CsLaLuF7 (Amm2)

This crystal was modelled from CsSc2F7 (Cmmm; itself a constructed crystal) by replacing 50% of the Sc by Lu in an ordered pattern, then replacing Sc by La.

The geometry is from r2SCAN (our DFT code, 500 eV cutoff) under symmetry constraints. Single-point runs followed with the hybrid HSE06 (our DFT code). Values from PBEsol (our DFT code) follow a separate relaxation.

Computing times, on virtual CPUs of a shared AMD EPYC server
Method | k-points | One run
r2SCAN (our DFT code) | 5×5×6 | 1.7 min on 1 CPU
PBEsol (our DFT code) | 5×5×6 | 47 s on 1 CPU
TPSS (VASP) | 5×5×6 | not given
HSE06 (our DFT code) | 3×3×4 | 77 s on 1 CPU
DD-r2SCANH (our DFT code) | 3×3×4 | 97 s on 2 CPUs
One run is the wall time to compute the 10-atom cell from scratch, at fixed geometry with those k-points, plus any analysis of its bands, orbitals and charges, which differs between methods. One run of DD-r2SCANH (our DFT code) leaves out the run for its permittivity.

The crystal is orthorhombic (Amm2). Its primitive cell in extended XYZ format, in Å:
10
Lattice="3.6083 -5.8801 0 3.6083 5.8801 0 0 0 4.4539" pbc="T T T"
F 3.608 -0.143 2.227
F 3.608 -2.402 0
F 3.608 2.707 0
F 1.275 1.739 2.227
F 5.734 -1.744 2.227
F 1.483 -1.744 2.227
F 5.942 1.739 2.227
Lu 3.608 -2.315 2.227
La 3.608 2.208 2.227
Cs 3.608 5.835 0

Property | r2SCAN | HSE06 | PBEsol
Band gap (eV) | 6.60 | 8.36 | 6.16
Formation energy (eV/atom) | −4.124 | n/a | −3.831
Volume per atom (Å³) | 18.90 | n/a | 18.63
Mean static permittivity | 9.5 | n/a | 9.9
Bulk modulus (GPa) | n/a | n/a | 54
Harmonic-mean electron mass (m_e) | 0.744 | n/a | 0.701

In r2SCAN the gap is nearly direct; the valence edge is mainly Lu f and F p. In VASP, PBEsol gives a harmonic-mean electron mass of 0.637 m_e (while in our DFT code it gives 0.701 m_e). The hybrid DD-r2SCANH in our DFT code disagrees on the band gap, giving 11.49 eV.

At 0 K, r2SCAN finds no imaginary vibration at the zone centre, though the machine-learned potential SevenNet-0 finds a vibration that is very soft or unstable.